Relaxed structures from a DFT study of interstitial C at the coincidence interface of Al-terminated θ-CuAl2(001) with two sheets of graphene

They can include metastable forms and reference structures, such as a clean host or a free molecule. Learned potentials proposed many of the starting structures, and made any amorphous part.

A periodic cell (Al60C80Cu30), relaxed in r2SCAN+rVV10 with the first 58 atoms held:
170
Lattice="5.9905 5.9905 0 -11.981 5.9905 0 -0.4196 -0.4196 19.7198" pbc="T T T"
C -1.664 1.918 14.944
C -3.055 2.309 14.935
C 0.729 2.502 14.941
C -0.66 2.914 14.92
C -5.859 3.106 14.927
C -7.25 3.51 14.918
C -1.061 4.307 14.917
C -2.451 4.716 14.936
C -7.655 4.902 14.927
C -9.041 5.315 14.938
C -0.06 5.302 14.94
C -5.254 5.507 14.93
C 3.722 5.499 14.941
C 2.335 5.91 14.925
C -2.864 6.102 14.932
C -4.254 6.506 14.918
C -9.45 6.704 14.92
C -10.842 7.105 14.925
C 1.934 7.302 14.92
C -8.452 7.706 14.935
C 0.545 7.71 14.938
C -4.659 7.897 14.932
C -6.044 8.309 14.936
C -2.257 8.504 14.942
C -8.843 9.097 14.944
C -6.454 9.7 14.917
C -7.846 10.1 14.92
C -5.459 10.701 14.94
C -1.261 0.516 14.996
C 1.737 3.51 14.996
C -3.456 3.708 14.985
C -4.858 4.113 14.963
C 1.332 4.911 14.953
C -6.648 5.902 14.963
C -11.84 6.102 14.953
C -0.46 6.701 14.998
C -1.862 7.109 14.981
C -7.053 7.305 14.985
C -3.652 8.898 14.981
C -4.059 10.301 14.998
Cu -1.098 0.675 17.244
Cu 1.895 3.673 17.244
Cu -3.961 3.789 17.232
Cu -6.971 6.799 17.232
Cu -0.973 6.787 17.231
Cu -3.974 9.788 17.231
Al -3.086 1.701 18.49
Al -6.033 2.825 18.484
Al -0.11 2.755 18.494
Al -7.935 4.728 18.484
Al -1.942 4.727 18.487
Al 3.975 4.66 18.494
Al -10.982 5.792 18.486
Al -4.933 5.828 18.483
Al 1.022 5.769 18.486
Al -9.06 7.675 18.49
Al -3.03 7.73 18.478
Al -6.034 8.819 18.487
Al 1.437 2.109 1.112
Al -1.545 3.214 1.099
Al -5.63 5.134 1.087
Al 0.343 5.119 1.109
Al -8.627 6.227 1.101
Al -2.636 6.23 1.099
Al 3.33 6.203 1.113
Al -4.531 8.125 1.101
Al 1.46 8.122 1.099
Al -7.543 9.212 1.101
Al -1.532 9.225 1.106
Al -5.642 11.104 1.109
Cu -0.607 1.167 2.299
Cu -3.586 4.177 2.281
Cu 2.39 4.161 2.301
Cu -6.582 7.173 2.286
Cu -0.589 7.171 2.287
Cu -3.587 10.17 2.29
Al -2.629 2.139 3.474
Al -5.62 3.211 3.469
Al 0.365 3.197 3.492
Al -7.548 5.142 3.475
Al -1.552 5.136 3.47
Al 4.423 5.131 3.491
Al -10.547 6.203 3.479
Al -4.552 6.206 3.464
Al 1.437 6.198 3.479
Al -8.618 8.13 3.481
Al -2.623 8.135 3.469
Al -5.62 9.202 3.476
Cu -0.598 1.17 4.698
Cu -3.587 4.173 4.673
Cu 2.397 4.169 4.703
Cu -6.585 7.168 4.682
Cu -0.594 7.167 4.681
Cu -3.585 10.161 4.686
Al -4.532 2.122 5.83
Al -1.536 3.225 5.84
Al -5.64 5.115 5.827
Al -8.636 6.22 5.848
Al -2.646 6.22 5.834
Al -4.538 8.113 5.837
Al -1.534 9.213 5.842
Al -5.635 11.104 5.849
Al 1.448 2.124 5.863
Al 0.35 5.122 5.853
Al 3.349 6.215 5.866
Al -7.53 9.212 5.852
Cu -3.589 4.175 7.113
Cu -6.59 7.163 7.13
Cu -0.599 7.168 7.129
Cu -3.579 10.159 7.134
Cu -0.596 1.175 7.155
Cu 2.402 4.177 7.163
Al -2.674 2.118 8.1
Al -5.636 3.231 8.098
Al 0.302 3.272 8.099
Al -7.478 5.073 8.082
Al -1.537 5.11 8.103
Al 4.512 5.062 8.096
Al -10.499 6.232 8.108
Al -4.524 6.231 8.087
Al 1.481 6.269 8.098
Al -8.669 8.075 8.101
Al -2.688 8.068 8.077
Al -5.632 9.212 8.113
C -1.163 0.581 11.621
C -2.555 0.984 11.618
C -0.16 1.584 11.619
C -2.96 2.377 11.611
C -4.354 2.783 11.611
C -0.564 2.977 11.617
C -1.956 3.381 11.612
C -7.153 3.576 11.627
C 1.832 3.576 11.621
C -8.546 3.98 11.619
C 0.44 3.98 11.618
C -4.758 4.176 11.621
C -6.15 4.579 11.629
C 2.836 4.579 11.618
C -2.361 4.774 11.608
C -3.754 5.179 11.617
C -8.95 5.373 11.61
C 0.036 5.373 11.613
C -10.344 5.778 11.608
C -1.357 5.778 11.609
C -6.554 5.972 11.62
C 2.433 5.972 11.616
C -7.947 6.376 11.611
C 1.039 6.376 11.608
C -4.158 6.571 11.621
C -5.551 6.975 11.617
C -10.748 7.172 11.616
C -1.762 7.171 11.619
C -3.155 7.575 11.624
C -8.352 7.77 11.61
C 0.634 7.77 11.61
C -9.745 8.174 11.618
C -0.759 8.175 11.619
C -5.956 8.368 11.608
C -7.348 8.773 11.611
C -3.558 8.967 11.619
C -4.952 9.372 11.609
C -7.753 10.165 11.617
C -5.356 10.765 11.613
C -6.749 11.169 11.618
Cu -1.041 0.73 19.62
Cu 1.951 3.729 19.622
Cu -3.997 3.766 19.605
Cu -6.994 6.764 19.606
Cu -1.004 6.763 19.61
Cu -3.997 9.755 19.611

A periodic cell (Al60C81Cu30), relaxed in r2SCAN+rVV10 with the first 58 atoms held:
171
Lattice="5.9905 5.9905 0 -11.981 5.9905 0 -0.4196 -0.4196 19.7198" pbc="T T T"
C -1.664 1.918 14.944
C -3.055 2.309 14.935
C 0.729 2.502 14.941
C -0.66 2.914 14.92
C -5.859 3.106 14.927
C -7.25 3.51 14.918
C -1.061 4.307 14.917
C -2.451 4.716 14.936
C -7.655 4.902 14.927
C -9.041 5.315 14.938
C -0.06 5.302 14.94
C -5.254 5.507 14.93
C 3.722 5.499 14.941
C 2.335 5.91 14.925
C -2.864 6.102 14.932
C -4.254 6.506 14.918
C -9.45 6.704 14.92
C -10.842 7.105 14.925
C 1.934 7.302 14.92
C -8.452 7.706 14.935
C 0.545 7.71 14.938
C -4.659 7.897 14.932
C -6.044 8.309 14.936
C -2.257 8.504 14.942
C -8.843 9.097 14.944
C -6.454 9.7 14.917
C -7.846 10.1 14.92
C -5.459 10.701 14.94
C -1.261 0.516 14.996
C 1.737 3.51 14.996
C -3.456 3.708 14.985
C -4.858 4.113 14.963
C 1.332 4.911 14.953
C -6.648 5.902 14.963
C -11.84 6.102 14.953
C -0.46 6.701 14.998
C -1.862 7.109 14.981
C -7.053 7.305 14.985
C -3.652 8.898 14.981
C -4.059 10.301 14.998
Cu -1.098 0.675 17.244
Cu 1.895 3.673 17.244
Cu -3.961 3.789 17.232
Cu -6.971 6.799 17.232
Cu -0.973 6.787 17.231
Cu -3.974 9.788 17.231
Al -3.086 1.701 18.49
Al -6.033 2.825 18.484
Al -0.11 2.755 18.494
Al -7.935 4.728 18.484
Al -1.942 4.727 18.487
Al 3.975 4.66 18.494
Al -10.982 5.792 18.486
Al -4.933 5.828 18.483
Al 1.022 5.769 18.486
Al -9.06 7.675 18.49
Al -3.03 7.73 18.478
Al -6.034 8.819 18.487
Al 1.428 2.11 1.109
Al -1.542 3.21 1.101
Al -5.633 5.132 1.084
Al 0.335 5.122 1.103
Al -8.634 6.232 1.098
Al -2.633 6.238 1.093
Al 3.337 6.203 1.114
Al -4.536 8.14 1.104
Al 1.461 8.126 1.096
Al -7.54 9.22 1.087
Al -1.536 9.229 1.107
Al -5.642 11.108 1.107
Cu -0.602 1.168 2.322
Cu -3.581 4.186 2.275
Cu 2.386 4.164 2.286
Cu -6.582 7.178 2.27
Cu -0.588 7.181 2.285
Cu -3.589 10.19 2.307
Al -4.544 6.234 3.446
Al -2.614 2.158 3.481
Al -5.627 3.239 3.451
Al 0.355 3.202 3.488
Al 4.433 5.127 3.486
Al -7.554 5.171 3.484
Al -1.547 5.153 3.457
Al -10.55 6.226 3.497
Al 1.44 6.22 3.462
Al -8.621 8.14 3.467
Al -2.618 8.163 3.473
Al -5.633 9.225 3.453
Cu -0.591 1.176 4.737
Cu -3.589 4.206 4.654
Cu 2.361 4.187 4.678
Cu -6.576 7.197 4.671
Cu -0.59 7.195 4.676
Cu -3.61 10.206 4.708
Al -4.553 2.177 5.822
Al -1.54 3.259 5.833
Al -5.626 5.185 5.809
Al 0.334 5.157 5.826
Al -2.66 6.262 5.8
Al 3.309 6.259 5.795
Al -4.547 8.171 5.842
Al -7.544 9.261 5.759
Al -1.49 9.261 5.813
Al 1.446 2.159 5.91
Al -8.621 6.28 5.853
Al -5.65 11.183 5.969
Cu -3.593 4.206 7.089
Cu 2.401 4.224 7.133
Cu -0.605 7.237 7.122
Cu -3.446 10.157 7.107
Cu -0.592 1.247 7.219
Cu -6.573 7.308 7.152
Al -5.68 9.416 8.017
Al -2.72 2.182 8.08
Al -5.68 3.341 8.07
Al 0.242 3.418 8.074
Al -7.474 5.232 8.133
Al -1.614 5.232 8.127
Al -4.568 6.205 8.124
Al 1.4 6.288 8.096
Al -2.732 8.04 8.053
Al -8.658 8.17 8.106
C -6.017 11.372 8.161
Al 4.017 5.473 8.338
Al -10.259 6.192 8.339
C -1.224 0.536 11.618
C -2.617 0.94 11.621
C -0.221 1.54 11.612
C -3.021 2.333 11.611
C -4.415 2.738 11.612
C -0.625 2.932 11.611
C -2.018 3.336 11.607
C -7.214 3.531 11.628
C 1.771 3.531 11.621
C -8.606 3.935 11.621
C 0.378 3.936 11.616
C -4.819 4.13 11.623
C -6.211 4.534 11.633
C 2.774 4.535 11.62
C -2.423 4.729 11.607
C -3.816 5.134 11.617
C -9.011 5.327 11.615
C -0.026 5.328 11.614
C -10.405 5.732 11.609
C -1.419 5.733 11.608
C -6.615 5.927 11.627
C 2.37 5.927 11.62
C -8.008 6.331 11.619
C 0.977 6.331 11.611
C -4.219 6.526 11.621
C -5.612 6.93 11.619
C -10.809 7.127 11.613
C -1.823 7.126 11.619
C -3.216 7.53 11.624
C -8.413 7.724 11.617
C 0.572 7.725 11.612
C -9.806 8.13 11.62
C -0.82 8.129 11.62
C -6.016 8.322 11.608
C -7.409 8.727 11.611
C -3.619 8.922 11.617
C -5.013 9.327 11.606
C -7.813 10.12 11.613
C -5.418 10.719 11.613
C -6.809 11.124 11.616
Cu -1.041 0.729 19.627
Cu 1.945 3.73 19.614
Cu -3.999 3.768 19.604
Cu -6.995 6.762 19.594
Cu -0.999 6.766 19.605
Cu -3.996 9.757 19.615

A periodic cell (Al60C81Cu30), relaxed in r2SCAN+rVV10 with the first 58 atoms held:
171
Lattice="5.9905 5.9905 0 -11.981 5.9905 0 -0.4196 -0.4196 19.7198" pbc="T T T"
C -1.664 1.918 14.944
C -3.055 2.309 14.935
C 0.729 2.502 14.941
C -0.66 2.914 14.92
C -5.859 3.106 14.927
C -7.25 3.51 14.918
C -1.061 4.307 14.917
C -2.451 4.716 14.936
C -7.655 4.902 14.927
C -9.041 5.315 14.938
C -0.06 5.302 14.94
C -5.254 5.507 14.93
C 3.722 5.499 14.941
C 2.335 5.91 14.925
C -2.864 6.102 14.932
C -4.254 6.506 14.918
C -9.45 6.704 14.92
C -10.842 7.105 14.925
C 1.934 7.302 14.92
C -8.452 7.706 14.935
C 0.545 7.71 14.938
C -4.659 7.897 14.932
C -6.044 8.309 14.936
C -2.257 8.504 14.942
C -8.843 9.097 14.944
C -6.454 9.7 14.917
C -7.846 10.1 14.92
C -5.459 10.701 14.94
C -1.261 0.516 14.996
C 1.737 3.51 14.996
C -3.456 3.708 14.985
C -4.858 4.113 14.963
C 1.332 4.911 14.953
C -6.648 5.902 14.963
C -11.84 6.102 14.953
C -0.46 6.701 14.998
C -1.862 7.109 14.981
C -7.053 7.305 14.985
C -3.652 8.898 14.981
C -4.059 10.301 14.998
Cu -1.098 0.675 17.244
Cu 1.895 3.673 17.244
Cu -3.961 3.789 17.232
Cu -6.971 6.799 17.232
Cu -0.973 6.787 17.231
Cu -3.974 9.788 17.231
Al -3.086 1.701 18.49
Al -6.033 2.825 18.484
Al -0.11 2.755 18.494
Al -7.935 4.728 18.484
Al -1.942 4.727 18.487
Al 3.975 4.66 18.494
Al -10.982 5.792 18.486
Al -4.933 5.828 18.483
Al 1.022 5.769 18.486
Al -9.06 7.675 18.49
Al -3.03 7.73 18.478
Al -6.034 8.819 18.487
Al 1.438 2.112 1.107
Al -1.549 3.219 1.099
Al -5.63 5.14 1.088
Al 0.339 5.119 1.107
Al -8.619 6.227 1.103
Al -2.643 6.237 1.098
Al 3.332 6.214 1.103
Al -4.539 8.127 1.101
Al 1.453 8.139 1.104
Al -7.54 9.21 1.102
Al -1.53 9.235 1.094
Al -5.651 11.108 1.103
Cu -0.607 1.18 2.293
Cu -3.589 4.2 2.301
Cu 2.396 4.171 2.293
Cu -6.579 7.176 2.314
Cu -0.591 7.179 2.274
Cu -3.591 10.175 2.277
Al -2.625 2.171 3.479
Al -5.633 3.236 3.451
Al 0.354 3.231 3.467
Al -7.536 5.14 3.475
Al -1.563 5.171 3.484
Al 4.428 5.15 3.473
Al -10.546 6.228 3.461
Al -4.558 6.23 3.487
Al 1.442 6.231 3.461
Al -2.628 8.147 3.46
Al -8.603 8.151 3.488
Al -5.629 9.207 3.477
Cu -0.595 1.202 4.687
Cu -3.612 4.22 4.699
Cu 2.395 4.205 4.68
Cu -6.58 7.174 4.729
Cu -0.588 7.201 4.675
Cu -3.621 10.185 4.665
Al -4.551 2.191 5.846
Al 1.425 2.182 5.842
Al -1.497 3.275 5.817
Al 0.36 5.194 5.833
Al -8.673 6.267 5.79
Al 3.323 6.269 5.821
Al -7.532 9.249 5.848
Al -1.547 9.268 5.753
Al -5.654 11.142 5.819
Al -2.633 6.281 5.852
Al -4.543 8.15 5.888
Al -5.652 5.199 5.964
Cu -0.612 1.252 7.135
Cu -3.461 4.181 7.096
Cu 2.393 4.219 7.127
Cu -3.579 10.221 7.108
Cu -6.594 7.234 7.21
Cu -0.59 7.311 7.158
Al -5.698 3.441 8.005
Al -2.727 2.085 8.073
Al 0.281 3.364 8.082
Al 4.433 5.193 8.104
Al 1.427 6.245 8.137
Al -10.602 6.261 8.102
Al -8.735 8.16 8.077
Al -2.686 8.173 8.085
Al -5.694 9.37 8.081
Al -1.514 5.247 8.151
C -6.044 5.39 8.182
Al -4.296 6.204 8.328
Al -7.99 5.499 8.352
C -1.169 0.561 11.623
C -2.562 0.964 11.619
C -0.166 1.565 11.617
C -2.966 2.357 11.605
C -4.36 2.762 11.602
C -0.57 2.957 11.614
C -1.963 3.361 11.607
C -7.159 3.556 11.609
C 1.826 3.557 11.623
C -8.552 3.96 11.61
C 0.433 3.961 11.62
C -4.764 4.155 11.607
C -6.156 4.56 11.613
C 2.829 4.56 11.623
C -2.367 4.753 11.606
C -3.761 5.158 11.607
C -8.957 5.353 11.604
C 0.029 5.353 11.618
C -10.351 5.758 11.609
C -1.363 5.758 11.611
C -6.559 5.953 11.614
C 2.426 5.952 11.62
C -7.952 6.357 11.604
C 1.033 6.356 11.61
C -4.165 6.552 11.615
C -5.558 6.956 11.613
C -10.755 7.152 11.613
C -1.768 7.151 11.619
C -3.16 7.556 11.625
C 0.628 7.749 11.606
C -8.358 7.752 11.611
C -9.751 8.155 11.616
C -0.765 8.154 11.611
C -5.962 8.349 11.609
C -7.355 8.754 11.614
C -3.565 8.947 11.619
C -4.959 9.352 11.611
C -7.759 10.147 11.622
C -5.364 10.746 11.617
C -6.756 11.15 11.623
Cu -1.036 0.734 19.615
Cu 1.949 3.731 19.621
Cu -3.997 3.768 19.61
Cu -6.995 6.763 19.613
Cu -1.005 6.763 19.599
Cu -4.002 9.757 19.604

A periodic cell (Al60C80Cu30), relaxed in r2SCAN+rVV10 with the first 58 atoms held:
170
Lattice="5.9905 5.9905 0 -11.981 5.9905 0 -0.4196 -0.4196 19.7198" pbc="T T T"
C -1.664 1.918 14.944
C -3.055 2.309 14.935
C 0.729 2.502 14.941
C -0.66 2.914 14.92
C -5.859 3.106 14.927
C -7.25 3.51 14.918
C -1.061 4.307 14.917
C -2.451 4.716 14.936
C -7.655 4.902 14.927
C -9.041 5.315 14.938
C -0.06 5.302 14.94
C -5.254 5.507 14.93
C 3.722 5.499 14.941
C 2.335 5.91 14.925
C -2.864 6.102 14.932
C -4.254 6.506 14.918
C -9.45 6.704 14.92
C -10.842 7.105 14.925
C 1.934 7.302 14.92
C -8.452 7.706 14.935
C 0.545 7.71 14.938
C -4.659 7.897 14.932
C -6.044 8.309 14.936
C -2.257 8.504 14.942
C -8.843 9.097 14.944
C -6.454 9.7 14.917
C -7.846 10.1 14.92
C -5.459 10.701 14.94
C -1.261 0.516 14.996
C 1.737 3.51 14.996
C -3.456 3.708 14.985
C -4.858 4.113 14.963
C 1.332 4.911 14.953
C -6.648 5.902 14.963
C -11.84 6.102 14.953
C -0.46 6.701 14.998
C -1.862 7.109 14.981
C -7.053 7.305 14.985
C -3.652 8.898 14.981
C -4.059 10.301 14.998
Cu -1.098 0.675 17.244
Cu 1.895 3.673 17.244
Cu -3.961 3.789 17.232
Cu -6.971 6.799 17.232
Cu -0.973 6.787 17.231
Cu -3.974 9.788 17.231
Al -3.086 1.701 18.49
Al -6.033 2.825 18.484
Al -0.11 2.755 18.494
Al -7.935 4.728 18.484
Al -1.942 4.727 18.487
Al 3.975 4.66 18.494
Al -10.982 5.792 18.486
Al -4.933 5.828 18.483
Al 1.022 5.769 18.486
Al -9.06 7.675 18.49
Al -3.03 7.73 18.478
Al -6.034 8.819 18.487
Al 1.435 2.109 1.112
Al -1.546 3.214 1.1
Al -5.63 5.134 1.088
Al 0.342 5.12 1.109
Al -8.629 6.228 1.1
Al -2.637 6.23 1.1
Al 3.329 6.204 1.112
Al -4.531 8.126 1.1
Al 1.459 8.123 1.099
Al -7.544 9.213 1.1
Al -1.533 9.226 1.106
Al -5.644 11.105 1.109
Cu -0.609 1.169 2.3
Cu -3.587 4.178 2.284
Cu 2.389 4.162 2.301
Cu -6.583 7.174 2.285
Cu -0.59 7.172 2.287
Cu -3.589 10.171 2.289
Al -2.631 2.141 3.477
Al -5.621 3.212 3.471
Al 0.362 3.199 3.492
Al -7.549 5.143 3.473
Al -1.555 5.139 3.473
Al 4.42 5.134 3.491
Al -10.551 6.205 3.48
Al -4.554 6.207 3.466
Al 1.435 6.2 3.478
Al -8.62 8.131 3.479
Al -2.626 8.136 3.467
Al -5.623 9.204 3.474
Cu -0.601 1.174 4.7
Cu -3.591 4.175 4.677
Cu 2.394 4.17 4.701
Cu -6.587 7.171 4.681
Cu -0.598 7.171 4.681
Cu -3.59 10.163 4.684
Al -4.537 2.123 5.836
Al -1.542 3.228 5.846
Al -5.643 5.12 5.83
Al 0.345 5.125 5.848
Al -8.639 6.223 5.841
Al -2.648 6.222 5.833
Al -4.539 8.115 5.837
Al -7.532 9.216 5.85
Al -1.538 9.219 5.839
Al -5.639 11.109 5.85
Al 1.445 2.125 5.865
Al 3.345 6.215 5.865
Cu -3.593 4.174 7.12
Cu -6.588 7.168 7.128
Cu -0.6 7.174 7.127
Cu -3.585 10.161 7.131
Cu -0.598 1.181 7.159
Cu 2.399 4.173 7.159
Al -2.69 2.103 8.095
Al -5.658 3.25 8.092
Al 0.294 3.285 8.095
Al -7.499 5.093 8.089
Al -1.545 5.124 8.108
Al 4.502 5.07 8.099
Al -10.499 6.233 8.108
Al -4.52 6.236 8.088
Al 1.466 6.253 8.104
Al -8.666 8.075 8.099
Al -2.686 8.075 8.078
Al -5.642 9.22 8.109
C -1.363 0.546 11.618
C 1.033 1.146 11.612
C -0.359 1.55 11.616
C 2.036 2.149 11.615
C -3.159 2.342 11.61
C -4.553 2.747 11.608
C -0.764 2.942 11.615
C -2.156 3.346 11.609
C -7.353 3.541 11.623
C 1.633 3.541 11.618
C 0.24 3.946 11.617
C -4.958 4.14 11.617
C 4.029 4.14 11.612
C -6.35 4.544 11.626
C 2.636 4.544 11.616
C -2.561 4.739 11.605
C -3.954 5.144 11.612
C 5.032 5.144 11.614
C -9.15 5.338 11.609
C -0.164 5.338 11.612
C -10.543 5.743 11.605
C -1.557 5.743 11.606
C -6.754 5.937 11.618
C 2.233 5.936 11.613
C -8.147 6.341 11.61
C 0.839 6.341 11.606
C -4.358 6.536 11.617
C -5.751 6.94 11.614
C 3.236 6.94 11.617
C -1.962 7.136 11.617
C -3.354 7.54 11.622
C -8.552 7.734 11.608
C 0.434 7.735 11.607
C -0.959 8.139 11.616
C -6.155 8.333 11.606
C -7.548 8.738 11.607
C -3.758 8.932 11.618
C -5.151 9.337 11.606
C -2.755 9.936 11.617
C -5.556 10.73 11.611
Cu -1.041 0.731 19.621
Cu 1.95 3.729 19.622
Cu -3.998 3.766 19.606
Cu -6.995 6.764 19.605
Cu -1.005 6.763 19.61
Cu -3.997 9.755 19.61

A slab (Al60C81Cu30), relaxed in r2SCAN+rVV10 with the first 58 atoms held:
171
Lattice="5.9905 5.9905 0 -11.981 5.9905 0 0 0 29.23" pbc="T T F"
C -1.664 1.918 9.841
C -3.055 2.309 9.832
C 0.729 2.502 9.838
C -0.66 2.914 9.816
C -5.859 3.106 9.823
C -1.061 4.307 9.814
C -2.451 4.716 9.832
C -7.655 4.902 9.823
C 1.332 4.911 9.85
C -9.041 5.315 9.835
C -0.06 5.302 9.836
C -5.254 5.507 9.826
C 3.722 5.499 9.838
C 2.335 5.91 9.822
C -11.84 6.102 9.85
C -2.864 6.102 9.829
C -4.254 6.506 9.815
C -9.45 6.704 9.817
C -10.842 7.105 9.822
C 1.934 7.302 9.817
C -8.452 7.706 9.832
C 0.545 7.71 9.835
C -4.659 7.897 9.829
C -6.044 8.309 9.832
C -2.257 8.504 9.838
C -8.843 9.097 9.841
C -1.26 9.5 9.814
C -6.454 9.7 9.814
C -7.846 10.1 9.816
C -5.459 10.701 9.836
C 1.737 3.51 9.893
C -3.456 3.708 9.882
C -4.858 4.113 9.86
C -6.648 5.902 9.86
C 4.729 6.506 9.893
C -0.46 6.701 9.895
C -1.862 7.109 9.878
C -7.053 7.305 9.882
C -3.652 8.898 9.878
C -4.059 10.301 9.895
Cu -1.098 0.675 12.141
Cu 1.895 3.673 12.141
Cu -3.961 3.789 12.129
Cu -6.971 6.799 12.129
Cu -0.973 6.787 12.128
Cu -3.974 9.788 12.128
Al -3.086 1.701 13.387
Al -0.11 2.755 13.391
Al -7.935 4.728 13.38
Al -1.942 4.727 13.384
Al 3.975 4.66 13.391
Al -10.982 5.792 13.383
Al -4.933 5.828 13.38
Al 1.022 5.769 13.383
Al -9.06 7.675 13.387
Al -3.03 7.73 13.375
Al -6.034 8.819 13.384
Al -0.043 8.815 13.38
C -0.237 1.391 6.482
C -3.037 2.186 6.481
C -4.43 2.589 6.482
C -0.64 2.785 6.481
C -2.034 3.188 6.481
C 1.756 3.384 6.483
C 0.362 3.787 6.482
C -4.834 3.983 6.483
C -6.227 4.386 6.482
C 2.759 4.386 6.482
C -2.438 4.582 6.482
C -3.831 4.985 6.482
C -9.027 5.181 6.482
C -0.041 5.181 6.482
C -10.42 5.584 6.481
C -1.435 5.584 6.483
C -6.631 5.78 6.482
C 2.355 5.78 6.481
C -8.024 6.184 6.482
C 0.961 6.184 6.481
C -4.235 6.379 6.482
C 4.751 6.379 6.483
C -5.628 6.782 6.482
C 3.357 6.782 6.482
C -10.824 6.978 6.481
C -1.839 6.978 6.484
C -3.232 7.381 6.483
C -8.428 7.577 6.481
C 0.558 7.577 6.482
C -9.822 7.981 6.482
C -0.836 7.981 6.483
C -6.032 8.176 6.482
C -7.425 8.58 6.481
C -3.636 8.775 6.483
C -5.029 9.179 6.482
C -1.239 9.374 6.482
C -2.633 9.778 6.482
C -7.829 9.973 6.481
C -5.433 10.572 6.482
C -6.826 10.976 6.482
Cu -1.039 0.727 14.511
Cu 1.948 3.73 14.52
Cu -3.998 3.767 14.483
Cu -6.997 6.767 14.498
Cu -1.005 6.763 14.505
Cu -3.994 9.755 14.511
Al 1.013 1.685 15.72
Al -1.959 2.784 15.692
Al -6.056 4.726 15.681
Al -0.081 4.7 15.725
Al -9.043 5.811 15.712
Al -3.057 5.827 15.694
Al 2.922 5.776 15.731
Al -4.964 7.716 15.723
Al 1.038 7.688 15.694
Al -7.964 8.79 15.711
Al -1.95 8.807 15.724
Al -6.06 10.688 15.72
Cu -4.007 3.76 16.849
Cu -1.018 0.743 16.921
Cu 1.97 3.733 16.918
Cu -7.011 6.76 16.912
Cu -1.011 6.753 16.909
Cu -4.007 9.76 16.913
Al -4.98 5.811 18.045
Al -3.045 1.699 18.05
Al -0.043 2.763 18.127
Al -7.984 4.743 18.121
Al -1.949 4.72 18.056
Al 4.006 4.7 18.106
Al -10.971 5.789 18.117
Al 1.012 5.771 18.111
Al -9.035 7.707 18.117
Al -3.042 7.728 18.107
Al -6.042 8.795 18.099
Al -0.078 8.785 18.055
Cu -4.01 3.756 19.169
Cu -1.014 0.748 19.337
Cu 1.982 3.736 19.321
Cu -7.01 6.758 19.33
Cu -1.015 6.751 19.333
Cu -4.016 9.761 19.317
Al -1.915 2.843 20.393
Al -6.107 4.665 20.388
Al -3.054 5.823 20.411
Al 2.936 5.794 20.448
Al -4.968 7.704 20.442
Al 1.023 7.677 20.412
Al -0.025 4.768 20.499
Al -2.009 8.732 20.497
Al -7.963 8.791 20.5
Al -6.049 10.697 20.504
Al 1.014 1.736 20.558
Al -9.037 5.773 20.553
Cu -4.012 3.755 21.418
Cu -1.061 0.826 21.807
Cu 1.959 3.787 21.823
Cu -6.96 6.682 21.8
Cu -3.991 9.714 21.82
Cu -1.018 6.75 21.864
Al -0.267 3.054 22.672
Al -7.755 4.456 22.668
Al 4.074 4.69 22.736
Al 1.271 6.012 22.663
Al -3.308 7.488 22.66
Al -6.103 8.805 22.734
Al -10.939 5.841 22.761
Al -9.057 7.662 22.762
Al -3.001 2.031 22.97
Al -2.281 4.769 22.985
Al -5.024 5.476 22.969
Al 0.248 8.73 22.986
C -4.012 3.755 23.447
